Relaxed structures from a DFT study of interstitial H in amorphous In-Ga-Zn oxide (In:Ga:Zn = 1:3:6)

They can include metastable forms and reference structures, such as a clean host or a free molecule. Learned potentials proposed many of the starting structures, and made any amorphous part.

A periodic cell (Ga21HIn7O84Zn42, charge +1), relaxed in r2SCAN:
155
Lattice="12.3624 0 0 0 12.3624 0 0 0 12.3624" pbc="T T T"
Zn 10.466 8.345 0.103
O 4.209 10.729 0.098
Zn 11.246 3.107 0.218
Ga 6.63 3.902 0.454
In 2.883 8.121 0.479
Ga 5.594 9.614 0.73
Zn 10.709 12.208 0.714
O 7.419 2.274 0.821
O 8.645 8.461 0.804
Zn 6.204 0.72 1.048
Ga 1.194 0.934 0.961
O 7.376 5.503 0.971
Zn 8.454 10.428 1.087
O 6.65 11.117 1.125
O 2.428 3.613 1.184
Zn 3.474 5.26 1.216
O 0.121 11.786 1.163
Zn 9.914 5.518 1.386
O 9.902 3.591 1.47
O 12.005 5.504 1.472
O 2.883 0.706 1.599
O 5.143 4.193 1.624
Ga 3.292 11.275 1.602
O 0.097 2.213 1.741
O 4.554 8.483 1.742
O 11.615 8.713 1.716
O 2.082 9.847 1.693
Ga 0.38 7.16 1.841
O 9.328 0.413 1.941
Ga 8.861 2.238 2.017
O 2.326 6.621 2.042
Ga 0.312 10.188 2.037
Zn 3.878 2.487 2.138
Zn 0.838 4.193 2.2
Ga 6.17 5.535 2.594
Zn 8.479 7.937 2.655
O 5.523 1.387 2.825
O 6.746 7.211 3.128
O 4.279 11.048 3.134
O 9.555 6.354 3.195
O 8.788 9.897 3.192
Zn 4.164 9.138 3.54
Ga 12.308 2.026 3.606
O 7.225 4.346 3.557
O 8.47 2.021 3.85
O 0.354 7.19 3.764
O 12.262 10.377 3.857
Ga 5.297 12.294 3.945
In 9.105 12.336 3.949
Zn 2.342 6.649 3.966
O 1.226 0.772 4.122
Zn 6.594 2.599 4.064
O 3.633 2.94 4.12
O 0.334 3.764 4.051
O 4.856 5.759 4.088
Zn 10.432 9.534 4.27
Ga 8.406 5.446 4.417
O 10.922 1.294 4.526
Zn 11.091 6.437 4.57
Zn 7.412 9.944 4.567
O 6.993 11.925 4.611
O 2.732 8.457 4.715
Zn 0.773 8.877 4.701
O 5.694 9.154 4.777
Ga 2.614 1.63 4.942
Ga 5.903 7.221 4.889
Ga 3.983 4.473 5.1
Zn 12.048 11.998 5.077
Zn 9.69 2.681 5.316
O 10.109 11.188 5.323
O 3.994 0.352 5.372
O 9.726 4.615 5.377
O 2.48 5.449 5.427
O 10.373 8.08 5.529
O 7.475 6.492 5.629
H 3.637 11.862 5.682
O 6.46 2.183 5.95
In 0.848 4.341 6.031
Zn 7.168 0.448 6.449
O 1.829 2.485 6.356
O 11.89 5.896 6.42
O 4.869 7.492 6.464
O 7.772 9.468 6.501
Zn 8.609 7.729 6.572
Ga 2.858 8.386 6.586
O 0.822 8.957 6.677
O 4.471 4.197 6.946
In 5.638 9.513 7.029
Zn 9.361 10.531 7.047
O 0.109 12.052 6.993
O 9.732 2.424 7.23
Zn 10.151 5.182 7.177
O 3.524 10.005 7.191
Ga 6.031 3.216 7.377
In 11.469 7.794 7.463
O 5.933 11.627 7.489
O 8.672 12.291 7.571
Zn 1.151 1.174 7.706
Zn 4.339 6.117 7.663
Ga 0.315 10.424 7.813
Zn 10.524 0.753 7.914
O 9.618 6.917 8.008
O 2.733 7.19 7.972
O 7.417 4.228 8.089
O 10.906 9.807 8.108
Zn 4.542 0.398 8.191
O 1.222 4.343 8.219
Zn 2.89 3.271 8.272
O 2.868 1.353 8.553
Ga 8.91 3.228 8.649
Zn 1.306 6.194 8.608
O 5.574 2.068 8.742
O 12.074 1.841 8.827
Zn 7.357 11.48 8.848
O 10.221 4.501 9.074
O 5.44 9.011 9.102
Zn 12.025 3.709 9.322
In 3.339 9.966 9.334
O 5.066 5.913 9.436
O 12.221 7.07 9.413
O 1.231 10.187 9.353
Zn 6.974 5.445 9.488
O 8.458 9.992 9.458
O 10.614 12.092 9.669
O 4.048 11.816 9.875
Zn 9.827 6.385 9.955
Zn 7.188 8.71 10.001
Ga 10.206 10.283 9.993
O 8.259 2.357 10.124
O 3.194 3.521 10.324
O 7.886 6.849 10.32
Ga 6.359 2.012 10.417
O 6.999 0.102 10.507
Zn 12.13 0.865 10.484
Zn 3.227 1.176 10.549
Zn 4.714 7.618 10.497
Zn 0.674 8.597 10.517
Ga 4.435 4.764 10.765
O 2.98 8.517 10.787
In 9.044 0.576 10.914
O 6.134 3.931 11.024
O 11.239 9.219 10.984
O 0.039 4.047 11.27
Zn 5.331 11.792 11.296
O 1.444 1.304 11.499
O 5.075 1.418 11.743
Zn 1.808 3.357 11.679
Zn 12.185 5.935 11.716
O 6.137 8.471 11.738
O 10.774 1.405 11.826
O 4.011 6.107 11.938
O 10.276 6.389 11.903
O 9.479 11.162 11.978
Zn 7.545 7.106 12.256
O 0.904 7.473 12.286

A periodic cell (Ga21HIn7O84Zn42, charge +1), relaxed in HSE06:
155
Lattice="12.3624 0 0 0 12.3624 0 0 0 12.3624" pbc="T T T"
Zn 10.468 8.354 0.098
O 4.209 10.743 0.093
Zn 11.236 3.091 0.213
Ga 6.616 3.905 0.462
In 2.874 8.137 0.476
Ga 5.582 9.62 0.714
Zn 10.697 12.227 0.736
O 7.416 2.292 0.849
O 8.649 8.45 0.806
Ga 1.191 0.929 0.968
O 7.353 5.505 0.97
Zn 6.21 0.729 1.054
Zn 8.436 10.412 1.099
O 6.638 11.117 1.112
O 2.422 3.621 1.189
Zn 3.466 5.268 1.211
O 0.113 11.793 1.172
Zn 9.934 5.52 1.394
O 9.905 3.596 1.469
O 12.018 5.515 1.478
O 2.878 0.704 1.599
O 5.135 4.202 1.632
Ga 3.298 11.277 1.598
O 0.097 2.211 1.747
O 4.538 8.504 1.726
O 11.637 8.719 1.7
O 2.08 9.861 1.679
Ga 0.391 7.17 1.838
O 9.337 0.448 1.976
Ga 8.857 2.262 2.037
O 2.326 6.64 2.036
Ga 0.317 10.196 2.033
Zn 3.87 2.497 2.15
Zn 0.83 4.187 2.206
Ga 6.171 5.529 2.602
Zn 8.461 7.927 2.654
O 5.522 1.391 2.832
O 6.727 7.208 3.126
O 4.282 11.055 3.129
O 9.554 6.353 3.198
O 8.775 9.873 3.197
Zn 4.178 9.147 3.538
Ga 12.309 2.027 3.609
O 7.232 4.348 3.558
O 0.356 7.201 3.757
O 8.478 2.039 3.871
O 12.269 10.371 3.852
Ga 5.294 12.3 3.94
In 9.107 0.007 3.963
Zn 2.336 6.66 3.965
O 1.229 0.783 4.117
Zn 6.598 2.601 4.075
O 3.632 2.938 4.133
O 0.331 3.76 4.057
O 4.87 5.748 4.107
Zn 10.43 9.545 4.252
Ga 8.413 5.444 4.416
O 10.93 1.307 4.54
Zn 11.097 6.449 4.571
Zn 7.407 9.959 4.575
O 6.995 11.938 4.6
O 2.746 8.454 4.719
Zn 0.79 8.882 4.702
O 5.696 9.148 4.785
Ga 2.61 1.634 4.945
Ga 5.91 7.217 4.892
Ga 3.984 4.471 5.107
Zn 12.059 11.998 5.072
Zn 9.705 2.695 5.337
O 10.108 11.201 5.295
O 3.985 0.349 5.358
O 9.727 4.625 5.383
O 2.473 5.435 5.403
O 10.385 8.094 5.525
O 7.487 6.498 5.616
H 3.631 11.862 5.666
O 6.447 2.188 5.96
In 0.854 4.343 6.024
O 1.818 2.487 6.35
Zn 7.143 0.444 6.447
O 11.899 5.891 6.419
O 4.886 7.492 6.468
O 7.77 9.468 6.505
Zn 8.617 7.733 6.56
Ga 2.872 8.372 6.586
O 0.83 8.938 6.675
O 4.471 4.197 6.949
In 5.639 9.505 7.032
Zn 9.367 10.537 7.014
O 0.174 12.018 6.968
Zn 10.159 5.191 7.183
O 3.53 9.981 7.207
O 9.712 2.436 7.252
Ga 6.024 3.214 7.387
In 11.469 7.797 7.446
O 5.926 11.614 7.483
O 8.669 12.287 7.548
Zn 1.142 1.172 7.696
Zn 4.358 6.119 7.668
Ga 0.345 10.406 7.799
Zn 10.488 0.773 7.943
O 2.735 7.161 7.947
O 9.629 6.928 8
O 7.404 4.219 8.11
O 10.921 9.817 8.083
Zn 4.543 0.394 8.2
O 1.205 4.333 8.209
Zn 2.875 3.268 8.282
O 2.862 1.352 8.549
Zn 1.296 6.187 8.582
O 5.578 2.061 8.747
Ga 8.898 3.235 8.671
O 12.066 1.824 8.828
Zn 7.367 11.473 8.83
O 10.213 4.501 9.077
O 5.45 9.008 9.096
Zn 12.017 3.697 9.323
In 3.344 9.954 9.338
O 1.243 10.167 9.345
O 5.066 5.908 9.446
O 12.224 7.088 9.373
Zn 6.964 5.434 9.515
O 8.461 9.989 9.457
O 10.59 12.086 9.674
Ga 10.217 10.268 9.934
O 4.035 11.805 9.869
Zn 9.833 6.389 9.952
Zn 7.195 8.701 9.996
O 8.264 2.338 10.136
O 3.189 3.524 10.327
O 7.895 6.841 10.321
Ga 6.367 2.001 10.417
O 7.006 0.093 10.489
Zn 12.117 0.859 10.49
Zn 3.208 1.157 10.537
Zn 4.724 7.614 10.511
Zn 0.652 8.593 10.507
Ga 4.432 4.758 10.766
O 3.008 8.527 10.799
In 9.036 0.547 10.928
O 6.127 3.922 11.034
O 11.22 9.228 10.968
O 0.038 4.039 11.272
Zn 5.331 11.794 11.279
O 1.44 1.297 11.508
O 5.098 1.405 11.742
Zn 1.807 3.348 11.685
Zn 12.188 5.923 11.744
O 6.144 8.475 11.738
O 10.762 1.397 11.82
O 4.005 6.095 11.932
O 10.287 6.394 11.904
O 9.467 11.179 12.022
Zn 7.549 7.105 12.255
O 0.912 7.475 12.274

A periodic cell (Ga21HIn7O84Zn42, net moment 1 μB), relaxed in r2SCAN:
155
Lattice="12.3624 0 0 0 12.3624 0 0 0 12.3624" pbc="T T T"
Zn 10.472 8.325 0.104
O 4.202 10.748 0.099
Zn 11.266 3.085 0.21
Ga 6.613 3.871 0.437
In 2.888 8.131 0.489
Ga 5.587 9.62 0.726
Zn 10.713 12.189 0.703
O 7.396 2.243 0.818
O 8.653 8.442 0.8
Ga 1.196 0.925 0.958
O 7.366 5.475 0.95
Zn 6.174 0.693 1.101
Zn 8.455 10.414 1.082
O 6.657 11.111 1.087
O 2.415 3.611 1.164
Zn 3.463 5.249 1.197
O 0.123 11.775 1.163
O 9.887 3.577 1.414
Zn 9.916 5.503 1.376
O 12.01 5.49 1.473
O 2.879 0.71 1.605
O 5.13 4.182 1.604
Ga 3.317 11.288 1.636
O 11.63 8.704 1.709
O 2.093 9.857 1.709
O 0.102 2.194 1.762
Ga 0.387 7.147 1.841
O 4.542 8.52 1.763
O 9.325 0.391 1.924
Ga 8.864 2.219 1.982
O 2.331 6.621 2.037
Ga 0.32 10.182 2.044
Zn 3.857 2.482 2.175
Zn 0.838 4.168 2.204
Ga 6.157 5.517 2.574
Zn 8.469 7.924 2.656
O 5.497 1.383 2.855
O 6.735 7.194 3.103
O 9.549 6.33 3.184
O 8.766 9.877 3.18
O 4.295 11.095 3.17
O 7.207 4.334 3.544
Ga 12.354 2.014 3.644
Zn 4.147 9.198 3.572
O 8.492 2.029 3.812
O 0.355 7.182 3.761
O 12.253 10.362 3.861
In 9.081 12.339 3.941
Zn 6.604 2.568 4.043
Zn 2.353 6.644 3.961
Ga 5.187 0.008 4.13
O 3.514 2.989 4.087
O 0.288 3.78 4.051
O 4.833 5.761 4.06
O 1.251 0.769 4.191
Zn 10.41 9.526 4.264
Ga 8.394 5.421 4.407
O 10.927 1.281 4.514
Zn 11.09 6.413 4.556
Zn 7.383 9.978 4.562
O 6.984 11.945 4.612
O 2.725 8.447 4.723
Zn 0.771 8.868 4.713
O 5.693 9.13 4.778
Ga 5.889 7.209 4.867
Ga 2.703 1.563 5.037
Ga 3.964 4.469 5.078
Zn 12.043 11.991 5.06
Zn 9.679 2.657 5.319
O 10.08 11.175 5.305
O 9.708 4.593 5.372
O 2.474 5.465 5.444
O 10.363 8.06 5.509
O 4.135 0.544 5.551
O 7.461 6.478 5.608
O 6.653 2.243 5.952
In 0.85 4.324 6.024
O 1.822 2.483 6.387
O 11.879 5.88 6.405
Zn 7.173 0.441 6.456
O 4.856 7.461 6.452
O 7.773 9.449 6.49
Zn 8.599 7.71 6.554
Ga 2.874 8.329 6.592
O 0.802 8.946 6.686
O 4.491 4.181 6.913
In 5.636 9.497 7.029
Zn 9.345 10.528 7.043
O 12.288 12.04 7.018
H 2.31 12.083 7.088
O 9.788 2.42 7.238
Zn 10.152 5.15 7.171
O 3.529 9.917 7.245
Ga 6.051 3.205 7.359
In 11.448 7.774 7.444
O 5.961 11.586 7.476
O 8.685 12.289 7.588
Zn 1.218 1.036 7.676
Zn 4.346 6.08 7.657
Ga 0.279 10.405 7.817
Zn 10.567 0.719 7.885
Zn 4.456 0.367 7.95
O 9.603 6.886 7.992
O 2.729 7.136 7.978
O 7.43 4.221 8.099
O 10.877 9.774 8.114
O 1.19 4.353 8.213
Zn 2.846 3.286 8.251
O 2.881 1.398 8.602
Ga 8.918 3.206 8.64
Zn 1.277 6.19 8.622
O 5.585 2.015 8.68
O 12.164 1.791 8.805
Zn 7.344 11.47 8.848
O 10.236 4.476 9.076
O 5.463 8.976 9.106
Zn 12.031 3.651 9.305
In 3.328 9.967 9.344
O 5.088 5.915 9.429
O 12.191 7.073 9.411
O 1.208 10.191 9.355
Zn 6.992 5.432 9.498
O 8.451 9.986 9.472
O 10.624 12.078 9.673
O 4.087 11.81 9.789
Zn 9.851 6.365 9.946
Zn 7.197 8.686 10.001
Ga 10.197 10.275 10.004
O 8.254 2.343 10.114
O 3.179 3.573 10.295
O 7.909 6.834 10.331
Ga 6.34 1.978 10.368
O 7.007 0.092 10.508
Zn 12.152 0.836 10.471
Zn 3.27 1.141 10.543
Zn 4.715 7.621 10.487
Zn 0.665 8.59 10.518
Ga 4.442 4.775 10.755
O 2.975 8.52 10.794
In 9.049 0.567 10.9
O 6.126 3.907 11.004
O 11.242 9.22 10.997
O 0.046 4.023 11.259
Zn 5.324 11.781 11.261
O 1.464 1.28 11.496
O 5.052 1.403 11.704
Zn 1.823 3.33 11.656
Zn 12.2 5.906 11.724
O 6.135 8.461 11.75
O 10.791 1.386 11.815
O 4.029 6.117 11.937
O 10.294 6.374 11.899
O 9.48 11.149 11.969
Zn 7.537 7.093 12.261
O 0.912 7.457 12.28

A periodic cell (Ga21HIn7O84Zn42, net moment 1 μB), relaxed in HSE06:
155
Lattice="12.3624 0 0 0 12.3624 0 0 0 12.3624" pbc="T T T"
Zn 10.454 8.357 0.097
O 4.167 10.744 0.074
Zn 11.244 3.085 0.22
Ga 6.594 3.886 0.462
In 2.844 8.15 0.521
Ga 5.555 9.625 0.693
Zn 10.691 12.214 0.742
O 8.626 8.454 0.791
O 7.384 2.272 0.862
Ga 1.18 0.929 0.962
O 7.335 5.495 0.959
O 6.622 11.122 1.023
Zn 6.164 0.723 1.133
Zn 8.424 10.423 1.096
O 2.401 3.61 1.182
Zn 3.448 5.248 1.198
O 0.111 11.78 1.158
O 9.872 3.594 1.427
Zn 9.903 5.516 1.382
O 11.99 5.506 1.471
O 2.862 0.708 1.601
O 5.118 4.198 1.631
Ga 3.304 11.292 1.617
O 4.538 8.511 1.733
O 11.62 8.72 1.705
O 2.081 9.866 1.708
O 0.088 2.201 1.766
Ga 0.358 7.16 1.837
O 9.322 0.431 1.973
Ga 8.851 2.25 2.018
O 2.309 6.625 2.025
Ga 0.31 10.194 2.039
Zn 3.83 2.489 2.202
Zn 0.815 4.183 2.202
Ga 6.145 5.528 2.59
Zn 8.448 7.932 2.645
O 5.473 1.386 2.884
O 6.713 7.205 3.115
O 4.326 11.08 3.117
O 9.528 6.351 3.188
O 8.76 9.872 3.177
Zn 4.178 9.193 3.539
Ga 12.351 2.038 3.647
O 7.192 4.356 3.571
O 0.346 7.181 3.754
O 8.488 2.065 3.853
Zn 2.332 6.644 3.943
O 12.266 10.363 3.854
In 9.101 0.033 3.981
Zn 6.589 2.583 4.065
O 3.549 2.973 4.142
O 0.303 3.797 4.058
O 4.829 5.772 4.094
Ga 5.161 12.357 4.123
O 1.249 0.796 4.163
Zn 10.414 9.552 4.239
Ga 8.381 5.45 4.411
Zn 7.381 10.007 4.542
O 10.94 1.322 4.551
Zn 11.082 6.416 4.567
O 6.972 11.961 4.602
O 2.737 8.455 4.693
Zn 0.762 8.862 4.701
O 5.695 9.144 4.801
Ga 5.886 7.218 4.87
Ga 2.692 1.549 5.042
Ga 3.957 4.48 5.104
Zn 12.088 12.003 5.066
Zn 9.712 2.716 5.324
O 10.12 11.207 5.289
O 9.715 4.652 5.372
O 4.006 0.364 5.527
O 2.477 5.5 5.459
O 10.401 8.089 5.511
O 7.452 6.505 5.619
O 6.523 2.213 5.965
In 0.861 4.344 6.024
Zn 7.136 0.434 6.439
O 1.82 2.503 6.37
O 11.895 5.886 6.422
O 4.832 7.509 6.464
Zn 8.641 7.72 6.525
Ga 2.873 8.246 6.532
O 7.811 9.463 6.471
H 3.337 10.739 6.559
O 0.86 8.9 6.674
O 4.478 4.207 6.938
O 0.256 11.968 6.947
In 5.735 9.472 7.029
Zn 9.392 10.546 7.008
O 3.512 9.975 7.132
O 9.703 2.468 7.245
Zn 10.163 5.179 7.185
Ga 6.032 3.222 7.374
In 11.471 7.781 7.447
O 5.936 11.563 7.478
O 8.67 12.287 7.546
Zn 1.125 1.167 7.684
Zn 4.361 6.102 7.676
Ga 0.357 10.375 7.805
Zn 4.508 0.414 8.043
Zn 10.445 0.805 7.964
O 9.623 6.925 7.992
O 2.764 7.206 8.016
O 7.398 4.237 8.113
O 10.933 9.807 8.092
O 1.206 4.35 8.225
Zn 2.855 3.248 8.254
O 2.842 1.333 8.549
Zn 1.325 6.191 8.62
O 5.577 2.044 8.713
Ga 8.887 3.252 8.674
O 12.044 1.819 8.816
Zn 7.365 11.492 8.835
O 10.209 4.508 9.087
O 5.372 8.997 9.064
Zn 12.015 3.699 9.318
O 1.293 10.128 9.332
O 5.059 5.891 9.449
O 12.228 7.086 9.377
O 8.437 9.975 9.446
Zn 6.957 5.42 9.54
In 3.376 9.967 9.463
O 10.576 12.086 9.674
O 4.099 11.82 9.81
Zn 9.814 6.393 9.946
Zn 7.15 8.71 9.998
Ga 10.187 10.275 9.957
O 8.256 2.346 10.133
O 3.182 3.491 10.312
O 7.874 6.855 10.313
Ga 6.354 1.986 10.394
O 7.014 0.1 10.487
Zn 12.118 0.857 10.485
Zn 3.242 1.172 10.516
Zn 0.64 8.581 10.515
Zn 4.69 7.552 10.552
Ga 4.424 4.718 10.756
O 2.997 8.5 10.844
In 9.031 0.563 10.944
O 6.127 3.909 11.024
O 11.216 9.233 10.967
O 0.033 4.032 11.269
Zn 5.337 11.814 11.297
O 1.441 1.279 11.497
O 5.077 1.409 11.723
Zn 1.801 3.326 11.677
Zn 12.169 5.914 11.738
O 6.11 8.467 11.718
O 10.767 1.389 11.827
O 4 6.059 11.918
O 10.27 6.401 11.895
O 9.467 11.167 12.006
Zn 7.536 7.1 12.25
O 0.888 7.473 12.283

A periodic cell (Ga21HIn7O84Zn42, charge -1), relaxed in r2SCAN:
155
Lattice="12.3624 0 0 0 12.3624 0 0 0 12.3624" pbc="T T T"
Zn 10.462 8.374 0.081
O 4.252 10.874 0.141
Zn 11.301 3.036 0.172
Ga 6.629 3.822 0.432
In 2.944 8.157 0.503
Ga 5.641 9.738 0.704
Zn 10.742 12.217 0.708
O 8.686 8.437 0.846
O 7.53 2.273 0.88
O 7.368 5.46 0.932
Ga 1.224 0.988 0.994
Zn 6.285 0.704 1.137
O 0.164 11.815 1.147
O 2.434 3.656 1.176
Zn 3.5 5.255 1.215
Zn 8.49 10.404 1.198
O 6.716 11.135 1.274
O 9.995 3.606 1.447
Zn 9.968 5.523 1.362
O 12.054 5.53 1.447
O 5.164 4.143 1.616
O 11.682 8.741 1.636
O 2.894 0.747 1.669
O 4.611 8.603 1.731
O 2.127 9.882 1.701
Ga 3.335 11.332 1.676
O 0.09 2.222 1.793
Ga 0.416 7.184 1.798
O 9.472 0.462 2.033
O 2.356 6.672 1.999
Ga 0.352 10.22 2.01
Ga 8.962 2.273 2.053
Zn 3.903 2.491 2.155
Zn 0.836 4.174 2.181
Ga 6.188 5.503 2.548
Zn 8.496 7.92 2.69
O 5.534 1.401 2.884
O 6.761 7.176 3.101
O 9.575 6.33 3.177
O 8.815 9.867 3.216
O 4.267 11.117 3.229
O 7.238 4.345 3.548
Zn 4.181 9.204 3.544
Ga 12.344 2.062 3.673
O 0.359 7.194 3.718
O 12.282 10.367 3.825
O 8.512 2.066 3.871
Zn 2.355 6.638 3.916
In 9.125 0.031 4.025
O 0.267 3.841 4.036
O 4.842 5.753 4.032
Ga 5.184 0.038 4.142
O 1.255 0.798 4.134
Zn 6.61 2.595 4.057
O 3.525 3.012 4.078
Zn 10.462 9.548 4.28
Ga 8.406 5.45 4.404
Zn 11.111 6.415 4.542
Zn 7.384 10.001 4.524
O 10.967 1.343 4.637
Zn 0.825 8.877 4.646
O 6.989 11.958 4.613
O 2.764 8.426 4.668
Ga 5.89 7.192 4.849
O 5.717 9.115 4.759
Ga 2.703 1.578 5.001
Ga 3.965 4.485 5.081
Zn 12.13 11.993 5.058
Zn 9.686 2.72 5.344
O 10.169 11.201 5.322
O 9.725 4.646 5.378
O 2.477 5.503 5.422
O 10.364 8.065 5.492
O 4.11 0.557 5.56
O 7.466 6.492 5.611
O 6.577 2.276 5.968
In 0.856 4.364 6.008
O 1.774 2.511 6.303
Zn 7.056 0.468 6.443
O 11.869 5.889 6.397
O 4.844 7.435 6.427
O 7.782 9.479 6.45
Zn 8.605 7.74 6.535
Ga 2.897 8.245 6.542
O 0.834 8.827 6.601
O 4.468 4.22 6.915
O 0.37 11.901 6.893
In 5.642 9.514 6.97
Zn 9.357 10.544 7.01
O 9.606 2.511 7.25
Zn 10.143 5.169 7.192
O 3.534 9.857 7.171
Ga 5.988 3.222 7.39
In 11.468 7.768 7.415
O 5.873 11.614 7.488
O 8.596 12.283 7.487
Zn 0.974 1.234 7.56
Zn 4.379 6.087 7.701
Ga 0.442 10.317 7.74
Zn 4.358 0.391 7.974
Zn 10.278 0.846 7.983
O 9.603 6.929 7.981
O 2.732 7.102 7.991
O 10.964 9.82 8.042
O 7.35 4.256 8.136
O 1.113 4.299 8.195
Zn 2.796 3.236 8.383
O 2.69 1.322 8.491
Zn 1.293 6.134 8.647
O 5.464 2.057 8.721
Ga 8.834 3.279 8.708
O 11.912 1.804 8.763
Zn 7.297 11.478 8.827
O 5.532 8.983 9.045
O 10.178 4.517 9.105
O 1.312 9.789 9.23
Zn 11.968 3.653 9.345
In 3.425 9.768 9.265
O 8.459 9.98 9.34
O 12.138 6.98 9.393
Zn 7.03 5.484 9.54
O 5.155 6.017 9.458
O 10.345 12.096 9.634
Ga 10.205 10.26 9.836
O 3.859 11.735 9.755
Zn 9.915 6.421 9.947
Zn 7.253 8.702 9.977
Zn 2.232 0.359 10.143
O 8.197 2.325 10.133
H 0.771 11.86 10.126
O 3.093 3.914 10.216
Zn 12.016 0.684 10.394
Ga 6.293 2.014 10.386
O 7.964 6.874 10.362
O 6.883 0.065 10.461
Zn 0.583 8.509 10.508
Zn 4.884 7.649 10.597
Ga 4.486 4.879 10.774
O 3.185 8.515 10.867
O 11.173 9.229 10.919
In 8.902 0.531 11.017
O 6.139 3.962 10.997
Zn 5.021 12.088 11.228
O 0.058 4.027 11.251
O 1.45 1.461 11.596
Zn 1.917 3.345 11.624
Zn 12.224 5.889 11.725
O 10.748 1.368 11.761
O 6.255 8.569 11.758
O 5.295 1.532 11.932
O 10.327 6.412 11.911
O 4.198 6.168 12.045
O 9.441 11.171 12.083
O 0.958 7.471 12.21
Zn 7.572 7.108 12.296

A periodic cell (Ga21HIn7O84Zn42, charge -1), relaxed in HSE06:
155
Lattice="12.3624 0 0 0 12.3624 0 0 0 12.3624" pbc="T T T"
Zn 10.47 8.375 0.077
O 4.255 10.888 0.137
Zn 11.29 3.024 0.165
Ga 6.616 3.828 0.441
In 2.93 8.173 0.501
Ga 5.628 9.738 0.692
Zn 10.726 12.241 0.732
O 8.693 8.427 0.84
O 7.521 2.295 0.909
O 7.348 5.464 0.932
Ga 1.216 0.98 1.003
Zn 6.294 0.709 1.147
O 2.429 3.662 1.182
Zn 3.49 5.264 1.21
Zn 8.473 10.387 1.201
O 0.148 11.818 1.163
O 6.706 11.128 1.26
O 9.995 3.608 1.442
Zn 9.985 5.523 1.367
O 12.063 5.538 1.452
O 5.155 4.157 1.621
O 11.702 8.742 1.626
O 2.885 0.744 1.669
O 4.591 8.618 1.719
O 2.123 9.897 1.684
Ga 3.34 11.335 1.668
O 0.09 2.218 1.801
Ga 0.425 7.189 1.797
O 2.354 6.688 1.995
Ga 0.355 10.224 2.01
O 9.468 0.49 2.062
Ga 8.955 2.294 2.067
Zn 3.894 2.498 2.169
Zn 0.824 4.166 2.186
Ga 6.188 5.501 2.554
Zn 8.481 7.908 2.682
O 5.534 1.407 2.888
O 6.744 7.176 3.097
O 9.573 6.328 3.178
O 8.8 9.837 3.217
O 4.275 11.123 3.216
Zn 4.192 9.216 3.544
O 7.237 4.351 3.554
Ga 12.347 2.06 3.679
O 0.361 7.2 3.714
O 12.287 10.357 3.822
O 8.524 2.089 3.888
Zn 2.352 6.651 3.917
In 9.126 0.067 4.038
O 0.269 3.833 4.045
O 4.85 5.751 4.044
Ga 5.182 0.043 4.132
O 1.257 0.803 4.135
Zn 6.616 2.597 4.069
O 3.53 3.01 4.093
Zn 10.455 9.556 4.261
Ga 8.411 5.449 4.402
Zn 11.116 6.421 4.546
Zn 7.381 10.015 4.531
O 10.974 1.351 4.648
O 6.994 11.972 4.602
O 2.772 8.428 4.675
Zn 0.833 8.875 4.654
Ga 5.897 7.192 4.85
O 5.719 9.113 4.766
Ga 2.702 1.579 5.007
Zn 12.14 11.989 5.05
Ga 3.97 4.487 5.084
O 10.162 11.212 5.293
Zn 9.704 2.736 5.36
O 9.73 4.661 5.381
O 2.474 5.487 5.402
O 4.106 0.551 5.541
O 10.379 8.075 5.489
O 7.476 6.5 5.597
O 6.565 2.27 5.977
In 0.868 4.36 6.004
O 1.76 2.504 6.299
Zn 7.04 0.459 6.442
O 11.885 5.884 6.402
O 4.86 7.44 6.429
Zn 8.613 7.743 6.522
Ga 2.913 8.243 6.542
O 7.779 9.478 6.453
O 0.836 8.821 6.605
O 4.487 4.229 6.905
O 0.388 11.884 6.881
In 5.644 9.507 6.975
Zn 9.361 10.55 6.981
Zn 10.153 5.183 7.196
O 3.543 9.843 7.185
O 9.596 2.515 7.263
Ga 5.988 3.221 7.394
In 11.469 7.773 7.401
O 5.871 11.601 7.487
O 8.6 12.279 7.47
Zn 0.97 1.221 7.56
Zn 4.392 6.089 7.698
Ga 0.457 10.309 7.736
Zn 4.366 0.387 8.002
Zn 10.268 0.851 7.99
O 9.615 6.941 7.972
O 2.733 7.083 7.964
O 10.971 9.825 8.024
O 7.346 4.247 8.151
O 1.108 4.293 8.19
Zn 2.771 3.222 8.416
O 2.684 1.313 8.495
Zn 1.283 6.134 8.614
O 5.474 2.056 8.726
Ga 8.83 3.281 8.718
O 11.909 1.799 8.762
Zn 7.312 11.47 8.812
O 5.53 8.976 9.041
O 10.172 4.517 9.103
O 1.326 9.791 9.225
Zn 11.962 3.65 9.345
In 3.433 9.766 9.27
O 8.46 9.974 9.346
O 12.142 6.998 9.361
O 5.145 6.008 9.465
Zn 7.012 5.468 9.563
O 10.332 12.087 9.633
Ga 10.209 10.25 9.8
O 3.857 11.727 9.759
Zn 9.912 6.423 9.942
Zn 7.248 8.697 9.976
Zn 2.228 0.347 10.147
O 8.208 2.316 10.14
H 0.76 11.85 10.1
O 3.095 3.895 10.236
O 6.9 0.062 10.444
Zn 12.003 0.682 10.395
Ga 6.311 2.009 10.385
O 7.963 6.866 10.355
Zn 0.566 8.514 10.497
Zn 4.878 7.639 10.609
Ga 4.481 4.869 10.775
O 3.2 8.536 10.879
O 11.16 9.237 10.907
In 8.905 0.508 11.012
O 6.134 3.96 11.006
Zn 5.039 12.084 11.217
O 0.056 4.023 11.253
O 1.441 1.443 11.606
Zn 1.908 3.327 11.637
Zn 12.225 5.884 11.741
O 10.735 1.361 11.757
O 6.253 8.567 11.758
O 5.324 1.52 11.924
O 10.336 6.414 11.907
O 4.182 6.158 12.033
O 9.431 11.191 12.118
O 0.963 7.472 12.201
Zn 7.576 7.107 12.289
